Relaxed structures from a DFT study of randomly placed N vacancies in Mo2N (I41/amd); 3.1 per 100 lattice sites, or 9% of the N sites

They can include metastable forms, forms that only their symmetry keeps from distorting, and reference structures, such as a clean host or a free molecule. Many lattices were held, and may come from another functional. Learned potentials proposed many of the starting structures, and made any amorphous part.

A periodic cell (128 Mo and 58 N atoms), relaxed in PBEsol with the lattice free:
186
Lattice="-6.2905 -10.4831 -3.9912 10.4924 -6.2921 -3.9977 2.09 -6.275 11.9439" pbc="T T T"
Mo 2.116 -14.667 -6.144
N 4.199 -14.651 -5.951
Mo 4.199 -12.574 -6.046
Mo 4.205 -16.77 -5.934
Mo 6.3 -12.597 -4.066
N 6.304 -10.523 -4.095
Mo 6.301 -8.414 -4.058
N 2.098 -14.673 -4.032
N 6.299 -14.701 -4.033
N -2.082 -10.46 -4.037
N 2.106 -10.517 -4.044
Mo -2.103 -12.569 -3.946
Mo 2.13 -12.587 -3.925
Mo 0.006 -14.586 -3.788
Mo 4.197 -14.636 -3.841
Mo -4.177 -10.503 -3.846
Mo 0.007 -10.513 -3.82
Mo 4.196 -10.49 -3.844
Mo 8.405 -10.5 -3.835
Mo -0.014 -8.403 -2.171
N 6.306 -16.799 -2.124
N 2.105 -16.733 -2.113
Mo -4.156 -12.574 -2.079
Mo 0.004 -12.57 -2.056
Mo 4.163 -12.582 -2.055
Mo 8.441 -12.594 -2.061
Mo 4.197 -8.393 -2.091
Mo 8.402 -8.395 -2.063
Mo -4.189 -8.35 -2.139
Mo -2.095 -6.293 -2.065
Mo 4.198 -4.211 -2.14
Mo 4.206 -16.756 -2.043
N 6.306 -12.582 -1.951
Mo 6.294 -10.487 -1.997
N -2.097 -8.389 -1.975
N 2.075 -8.401 -1.961
N 6.292 -8.368 -1.974
Mo 2.129 -6.281 -1.984
Mo 6.305 -6.258 -1.987
Mo 6.3 -14.673 -1.935
Mo 2.105 -14.617 -1.934
Mo -2.093 -10.527 -1.948
Mo 2.101 -10.514 -1.945
N 2.089 -4.199 -1.899
N 6.295 -4.159 -1.89
Mo 4.194 -18.87 -0.177
Mo 4.193 -14.662 -0.168
Mo 0.021 -14.643 -0.192
Mo -4.179 -10.489 -0.216
Mo 0 -10.493 -0.223
Mo 4.195 -10.491 -0.196
Mo 8.43 -10.501 -0.189
Mo 8.417 -6.286 -0.19
Mo -2.099 -12.559 -0.124
Mo 2.096 -12.561 -0.093
N -0.012 -8.392 -0.058
Mo 4.193 -6.288 -0.123
Mo 0.005 -2.098 -0.104
Mo 2.101 -16.775 -0.001
Mo 6.303 -16.73 -0.024
N -4.177 -12.588 0.018
N -0.012 -12.571 0.023
N 4.18 -12.573 0.042
N 8.407 -12.597 0.035
N 4.173 -8.397 -0.004
N 8.38 -8.399 0.026
N 0.012 -4.218 -0.046
N 4.208 -4.18 -0.043
N 4.207 -16.759 0.064
N 0.001 -16.732 0.069
Mo 6.295 -12.58 0.12
Mo 6.286 -8.355 0.107
Mo 10.485 -8.369 0.055
Mo 2.083 -8.321 0.143
Mo -0.004 -6.299 0.072
Mo -2.096 -8.343 0.152
Mo 2.107 -4.173 0.183
Mo 2.092 -18.868 1.834
N 4.208 -18.856 1.92
N -0.015 -14.651 1.932
Mo 2.098 -14.664 1.901
N 4.191 -14.681 1.917
Mo 6.294 -14.655 1.911
N 8.399 -14.689 1.914
N -0.011 -10.475 1.867
N 4.179 -10.478 1.89
Mo 6.294 -10.466 1.941
N 8.398 -10.483 1.89
Mo 10.493 -10.467 1.908
Mo 2.057 -6.288 1.931
Mo -2.097 -10.451 1.964
Mo 2.085 -10.444 1.968
Mo -0.01 -8.36 2.04
Mo 6.308 -6.263 1.962
N 4.166 -6.236 1.96
Mo 4.197 -4.131 2.049
N 0.031 -2.134 1.972
Mo 6.298 -18.882 2.061
Mo -2.094 -14.666 2.055
Mo -4.198 -12.582 2.135
Mo -0.018 -12.571 2.143
Mo 4.183 -12.571 2.137
Mo 8.383 -12.581 2.127
Mo 4.184 -8.361 2.078
Mo 8.407 -8.375 2.103
Mo 0.004 -4.242 2.055
Mo 4.209 -16.779 2.154
Mo -0.028 -16.742 2.157
Mo 2.083 -12.57 3.828
Mo -2.084 -8.394 3.827
Mo 2.079 -8.367 3.813
Mo 6.289 -8.363 3.825
Mo 2.078 -4.192 3.796
Mo 6.287 -20.896 3.892
N 2.136 -18.87 3.904
Mo 2.103 -16.764 3.922
Mo 6.289 -16.827 3.896
Mo -2.104 -16.702 3.899
Mo -2.094 -12.661 3.854
Mo 6.285 -12.576 3.873
Mo 10.494 -12.568 3.896
Mo 0.002 -6.292 3.932
Mo 4.237 -18.867 4.018
Mo -4.129 -14.66 4.034
Mo -0.071 -14.657 4.042
Mo 4.183 -14.687 4.015
N 6.277 -14.717 4.016
Mo 8.385 -14.676 4.005
N 2.034 -14.649 3.989
Mo -0.018 -10.453 3.982
Mo 4.171 -10.472 3.993
N 6.286 -10.459 4.035
Mo 8.391 -10.482 3.988
N 10.545 -10.467 3.996
N 2.09 -6.274 4.036
N -2.104 -10.526 4.073
N 2.073 -10.454 4.072
Mo 4.199 -6.295 4.05
Mo 8.388 -16.851 5.757
Mo -0.008 -16.751 5.796
Mo 4.2 -16.793 5.791
Mo 4.189 -12.598 5.797
Mo 8.391 -12.593 5.784
Mo -2.105 -14.658 5.907
N -2.104 -12.57 5.947
N 2.079 -12.556 5.923
Mo -0.001 -8.379 5.932
N 2.095 -8.373 5.909
Mo 4.191 -8.361 5.906
N 6.291 -8.353 5.897
N 2.117 -4.19 5.916
Mo 2.086 -18.847 5.996
N -2.091 -16.755 5.998
N 2.097 -16.756 6.024
N 6.293 -16.767 5.993
Mo -0.012 -12.579 6.049
N 6.29 -12.555 5.96
N 10.487 -12.562 5.985
Mo 2.078 -14.666 6.09
Mo 6.277 -14.662 6.085
Mo 10.5 -14.67 6.101
Mo 6.28 -10.465 6.117
Mo 10.505 -10.465 6.091
Mo 2.111 -6.268 6.145
Mo -2.095 -10.504 6.164
Mo 2.049 -10.477 6.159
N -4.179 -16.717 7.927
Mo 4.195 -14.667 7.892
Mo -0.011 -14.602 7.876
N 4.154 -12.576 7.858
N 8.388 -12.589 7.863
Mo -0.008 -10.514 7.901
Mo 4.186 -10.491 7.947
Mo 8.38 -10.481 7.948
Mo -2.098 -12.601 8.019
Mo 2.035 -12.585 8.009
N -0.009 -8.414 8.035
Mo 2.099 -8.385 8.012
Mo 6.277 -8.374 7.989
N 4.199 -8.337 8.012
Mo 6.28 -12.561 8.05
Mo 10.493 -12.55 8.068
Mo 2.083 -10.487 9.788
Mo 2.101 -6.279 9.825
N -0.011 -10.488 10.002
Mo 4.169 -8.382 10.085

A periodic cell (128 Mo and 58 N atoms), relaxed in PBEsol with the lattice free:
186
Lattice="-8.3938 4.1976 -7.9501 8.3965 4.1983 -7.9526 0.0006 -12.592 -7.9501" pbc="T T T"
Mo 0.001 -4.199 -21.814
N -0.011 -2.094 -21.783
Mo -2.073 -4.207 -19.992
Mo 2.111 -4.214 -20.01
Mo 0.008 -6.261 -19.751
Mo -4.182 -6.309 -19.734
Mo -0.01 -2.099 -19.697
Mo -0.012 2.061 -19.699
Mo -4.19 -4.206 -17.976
Mo 0.003 -4.196 -17.951
Mo -0.01 4.206 -17.974
N -2.101 -4.171 -17.919
N 2.118 -4.23 -17.908
Mo 4.212 -4.167 -17.944
Mo 2.111 -2.088 -17.864
Mo -0.037 0.002 -17.945
Mo -2.083 -6.305 -17.79
Mo -2.092 -2.048 -17.815
N 2.081 -0.008 -17.797
Mo 2.074 -6.313 -17.707
Mo -4.18 -2.084 -16.055
Mo -0.037 -2.091 -16.058
Mo -0.004 2.087 -16.073
Mo -4.183 -6.301 -15.983
Mo 0.001 -6.335 -15.987
Mo 4.197 -6.346 -15.961
Mo 4.213 -2.103 -16.048
Mo -2.099 -0.001 -16.001
Mo -0.008 6.294 -15.974
N -4.199 -4.18 -15.887
Mo 6.284 -4.196 -15.863
N -4.176 0.022 -15.862
N 4.18 -0.003 -15.874
N 0.013 4.167 -15.89
Mo -2.038 -8.393 -15.793
Mo 2.104 -8.39 -15.846
Mo 6.265 -8.402 -15.829
Mo -2.087 -4.192 -15.824
N 0.006 -4.207 -15.842
Mo 2.103 -4.218 -15.808
N 4.191 -4.225 -15.84
N -0.016 -0.003 -15.846
Mo -2.102 4.213 -15.842
Mo -6.275 -8.414 -15.747
Mo -6.294 -4.19 -15.731
Mo 2.092 0.023 -15.732
Mo 2.106 4.197 -15.729
Mo -6.292 -6.309 -14.061
Mo 2.104 -6.326 -14.111
Mo 6.29 -6.325 -14.076
Mo -6.283 -2.08 -14.059
Mo 6.297 -2.093 -14.06
Mo -0.034 -8.391 -14.011
Mo 4.234 -8.391 -13.999
Mo -2.091 -6.305 -14.036
N -4.189 -2.089 -13.961
Mo -2.102 -2.132 -14.006
N 0.007 -2.08 -13.957
N -4.176 2.093 -13.968
N 4.195 2.121 -14.004
Mo -2.104 6.308 -14.022
Mo 2.143 6.292 -13.98
N -4.194 -6.322 -13.898
N 0.02 -6.289 -13.899
N 4.199 -6.304 -13.864
N 4.193 -2.108 -13.945
N -0.028 2.083 -13.949
Mo 2.108 2.104 -13.929
N 0.014 6.284 -13.876
Mo -4.199 -8.436 -13.842
Mo -4.168 -4.206 -13.801
Mo 0.02 -4.183 -13.763
Mo 4.171 -4.195 -13.759
Mo 2.1 -2.107 -13.835
Mo 4.179 -0.004 -13.78
Mo -2.103 2.112 -13.818
Mo 0.014 4.195 -13.797
Mo -4.19 0.008 -13.747
Mo 0.03 0.008 -13.725
Mo -2.115 -8.404 -12.099
Mo 2.113 4.198 -12.096
N -6.31 -6.323 -11.993
N 2.115 -6.281 -12.013
N 6.297 -6.298 -11.966
Mo -2.094 -4.188 -11.998
Mo 2.099 -4.168 -12.003
N -6.318 -2.109 -11.972
N 6.267 -2.113 -11.968
Mo -6.27 0.006 -11.968
Mo -2.092 0.049 -11.986
Mo 2.102 -0.038 -12.007
Mo 6.27 -0.004 -12.048
Mo -2.094 4.137 -12.034
N -2.121 -10.495 -11.877
Mo 2.097 -8.387 -11.937
N -2.095 -6.316 -11.928
Mo -6.287 -4.213 -11.941
Mo -4.194 -2.085 -11.864
N -2.065 -2.062 -11.933
Mo 0.045 -2.091 -11.865
Mo -4.157 2.108 -11.869
Mo 4.177 2.078 -11.909
N 6.285 2.114 -11.896
N -2.088 6.257 -11.923
N 2.122 6.272 -11.879
Mo -0.008 -10.496 -11.794
Mo -4.192 -6.297 -11.8
Mo 0.003 -6.289 -11.802
Mo 4.207 -6.273 -11.761
Mo 6.293 -4.201 -11.849
Mo 4.155 -2.094 -11.846
Mo -0.044 2.115 -11.847
N 2.07 2.09 -11.829
Mo -0.006 -8.408 -10.084
Mo 0.024 -4.176 -10.126
Mo -4.185 0.01 -10.111
Mo 0 0.003 -10.116
Mo -4.186 4.21 -10.106
N -2.095 -8.418 -10.007
Mo -4.188 -4.198 -10.015
Mo 4.229 -4.192 -10.018
Mo 2.119 -2.092 -10.026
Mo 4.193 -0.018 -10.021
N 6.285 -0.024 -9.983
Mo -2.078 2.107 -10.039
N 2.117 4.199 -9.978
N 6.275 4.195 -9.984
Mo 2.115 -10.501 -9.933
N 2.087 -8.399 -9.854
Mo 2.109 -6.305 -9.925
N -2.065 -4.195 -9.908
N 2.128 -4.175 -9.901
Mo -6.297 -2.103 -9.876
Mo -2.113 -2.089 -9.854
Mo 6.297 -2.145 -9.872
N -6.277 0.007 -9.87
N -2.093 0.03 -9.887
N 2.08 0.02 -9.922
Mo -6.325 2.093 -9.893
N -6.288 4.188 -9.878
N -2.094 4.18 -9.936
Mo -2.102 -10.508 -9.768
Mo -2.124 -6.296 -9.829
Mo 6.291 2.097 -9.798
Mo 0.001 4.198 -9.845
Mo 4.203 4.187 -9.812
Mo 2.09 2.12 -9.74
Mo -4.197 -2.092 -8.116
Mo 4.209 -2.092 -8.122
Mo -0.029 -10.497 -7.98
N 0.008 -8.385 -7.999
Mo -0.003 -6.278 -7.968
N 0.006 -4.169 -8.044
Mo -0.015 -2.079 -7.989
N -4.193 0.019 -7.997
N -0.014 0.051 -8.012
Mo 0.002 2.156 -8.045
Mo 4.207 2.154 -8.029
N -4.156 4.168 -8.001
N 4.201 0.017 -7.906
Mo -2.107 -4.206 -7.821
Mo 2.111 -4.197 -7.804
Mo -2.103 -0.011 -7.783
Mo 2.112 -0.002 -7.827
Mo -4.215 2.096 -7.838
Mo 2.091 2.129 -6.182
Mo 2.107 -2.112 -6.096
Mo -0.009 -4.211 -5.954
Mo -2.109 -2.086 -6.042
Mo -2.131 2.098 -6.03
Mo -0.005 -8.401 -5.911
N 0.002 -6.309 -5.877
N 0.013 -2.104 -5.907
Mo -4.204 0.043 -5.896
Mo -0.022 -0.001 -5.919
N -0.013 2.124 -5.944
N 4.179 2.107 -5.94
Mo 4.235 -0.005 -5.816
Mo -2.097 0.009 -4.15
Mo -4.196 2.131 -4.091
N 2.097 2.128 -4.082
N 2.117 -2.088 -4.03
Mo 2.105 0.02 -4.016
Mo -0.009 -2.074 -3.83
Mo -0.004 -0.001 -2.146
N 0 -0.013 -0.07

A periodic cell (128 Mo and 58 N atoms), relaxed in PBEsol with the lattice free:
186
Lattice="-8.4001 8.4013 0.0102 2.1076 2.0934 -11.9205 -10.4914 -10.4975 -3.97" pbc="T T T"
N -12.601 -4.215 -15.761
Mo -10.492 -6.327 -14.019
Mo -6.297 -6.295 -13.991
Mo -14.682 -2.103 -13.964
Mo -10.495 -2.074 -14.044
Mo -6.28 -2.113 -14.018
Mo -10.471 2.129 -14.032
N -8.403 -6.302 -13.873
Mo -8.352 -4.187 -13.873
N -12.575 -2.144 -13.91
Mo -8.374 -0.027 -13.856
N -8.369 2.103 -13.893
Mo -12.581 4.185 -13.889
Mo -8.418 -8.41 -13.805
N -8.398 -2.115 -13.772
N -4.186 -2.117 -13.837
Mo -12.596 -0.007 -13.797
N -12.577 2.083 -13.829
Mo -12.659 -4.222 -13.679
Mo -2.122 -0.013 -12.074
Mo -2.084 4.18 -12.054
Mo -6.243 8.384 -12.052
Mo -6.307 -4.205 -12.049
Mo -14.675 -0.008 -12.005
Mo -10.504 0.002 -11.964
Mo -6.273 -0.006 -12.011
Mo -10.453 4.19 -12.044
N -10.52 -6.318 -11.925
N -6.292 -6.306 -11.902
N -14.728 -2.155 -11.887
N -10.483 -2.127 -11.941
N -6.288 -2.114 -11.927
N -10.496 2.103 -11.945
N -6.29 2.119 -11.917
N -2.092 2.077 -11.913
N -10.486 6.291 -11.865
N -6.306 6.281 -11.934
Mo -8.395 -6.286 -11.786
Mo -10.515 -4.205 -11.804
Mo -12.591 -2.1 -11.809
Mo -4.183 -2.057 -11.754
Mo -8.383 2.105 -11.785
Mo -4.202 2.095 -11.776
Mo -6.269 4.2 -11.775
Mo -4.196 6.279 -11.791
Mo -8.392 -2.104 -11.691
Mo -12.592 2.067 -11.747
Mo 0 2.131 -11.738
Mo -8.387 6.231 -11.714
Mo -8.409 -8.421 -10.118
Mo -12.57 -4.203 -10.009
Mo -8.454 -4.205 -10.024
Mo -12.599 -0.003 -10.024
Mo -8.386 -0.01 -10.049
Mo -4.198 -0.008 -10.024
N -2.081 0.001 -9.977
Mo -8.325 4.171 -10.026
N -2.123 4.203 -9.96
N -6.308 8.346 -9.964
N -6.303 -4.192 -9.944
N -14.715 -0.002 -9.919
N -10.493 -0.025 -9.884
N -6.298 0.067 -9.927
Mo -10.531 2.1 -9.851
N -10.464 4.197 -9.941
Mo -4.196 4.191 -9.932
Mo -10.479 -6.262 -9.848
Mo -14.677 -2.107 -9.814
Mo -10.498 -2.143 -9.846
Mo -6.261 -2.094 -9.83
Mo -2.109 -2.102 -9.777
Mo -14.655 2.111 -9.795
Mo -2.112 2.1 -9.799
Mo -6.288 2.179 -9.824
Mo -12.583 4.192 -9.824
Mo -6.288 6.25 -9.824
Mo -8.39 8.385 -9.837
Mo -12.536 -6.297 -8.17
Mo -12.591 -2.108 -8.059
N -8.4 -8.411 -8.033
Mo -8.411 -6.304 -8.026
Mo -10.493 -4.202 -8.046
N -8.366 -4.196 -7.965
Mo -16.737 -2.107 -7.959
Mo -8.398 -2.108 -8.037
Mo -4.201 -2.123 -8.013
N -8.386 0.028 -7.955
Mo -0.006 2.045 -8.037
Mo -12.589 2.146 -8.018
Mo -4.201 2.147 -8.028
Mo -4.227 6.242 -8.028
Mo -8.392 6.329 -8.027
N -12.578 -4.217 -7.908
Mo -6.23 -4.194 -7.872
N -12.578 0.024 -7.928
N -4.173 0.03 -7.934
Mo -2.057 0.008 -7.886
Mo -10.522 4.205 -7.863
N -8.395 4.215 -7.936
Mo -6.321 4.198 -7.935
Mo -2.123 4.191 -7.861
Mo -6.347 8.406 -7.872
Mo -10.495 -8.385 -7.822
Mo -14.683 -4.164 -7.807
Mo -14.685 0.003 -7.835
Mo -10.477 0.019 -7.792
Mo -6.297 0.003 -7.829
Mo -8.405 2.111 -7.825
Mo -6.276 -6.259 -6.155
Mo -2.091 -2.098 -6.184
N -12.568 -6.283 -6.081
Mo -10.496 -6.349 -6.127
Mo -4.189 -4.194 -6.05
Mo -14.675 -2.111 -6.076
Mo -10.476 -2.069 -6.106
Mo -6.282 -2.109 -6.106
Mo -2.107 2.083 -6.115
Mo -4.206 4.195 -6.069
Mo -6.305 6.284 -6.129
Mo -8.395 8.392 -6.07
N -12.564 -2.1 -5.96
N -8.375 -2.075 -5.953
Mo -10.451 2.114 -6.037
Mo -6.335 2.115 -6.045
N -0.012 2.096 -5.96
Mo -8.415 -8.393 -5.94
N -8.378 -6.282 -5.931
Mo -8.375 -4.198 -5.864
N -16.774 -2.084 -5.867
N -4.175 -2.112 -5.922
Mo -12.569 0.012 -5.853
Mo -8.387 0.049 -5.867
Mo -4.209 0.005 -5.862
N -12.562 2.128 -5.92
N -4.226 2.116 -5.928
N -8.401 6.29 -5.934
N -4.195 6.277 -5.928
Mo -12.626 -4.19 -5.809
Mo -8.39 4.158 -5.845
N -6.29 -6.293 -4.078
Mo -14.675 -4.194 -4.082
N -2.089 -2.092 -4.102
Mo -10.473 0.007 -4.074
Mo -6.287 0.008 -4.082
Mo -8.392 2.112 -4.103
Mo -6.33 4.199 -4.098
Mo -10.509 -8.395 -4.042
Mo -12.634 -6.299 -3.981
N -10.497 -6.299 -4.046
Mo -6.316 -4.208 -4.01
N -14.72 -2.094 -3.976
N -10.491 -2.1 -4.024
N -6.278 -2.098 -4.004
Mo -14.672 0.027 -3.997
Mo -2.138 -0.01 -3.997
N -6.306 2.114 -3.956
N -2.107 2.113 -4.007
Mo -10.456 4.224 -4.006
N -6.296 6.291 -4.031
Mo -10.496 -4.203 -3.949
Mo -12.598 -2.101 -3.866
Mo -8.389 -2.1 -3.859
N -10.476 2.118 -3.94
Mo -8.4 -6.291 -3.847
Mo -16.808 -2.118 -3.786
Mo -4.195 -2.085 -3.821
Mo -12.582 2.085 -3.83
Mo -4.201 2.071 -3.831
Mo -8.388 6.283 -3.825
Mo -8.394 -0.052 -2.103
Mo -4.201 0.008 -2.1
Mo -8.384 4.259 -2.127
Mo -8.388 8.39 -2.091
N -6.309 0.017 -1.968
Mo -12.582 4.184 -2.04
N -6.296 4.187 -1.98
Mo -4.165 4.185 -1.969
Mo -10.474 6.292 -1.998
Mo -6.301 -2.096 -1.899
N -2.085 -0.011 -1.903
Mo -6.251 2.103 -1.858
Mo -2.102 2.081 -1.905
N -10.465 4.189 -1.893
Mo -6.316 6.302 -1.926
Mo -10.549 2.107 -1.836
N -0.02 -0.019 -0.007
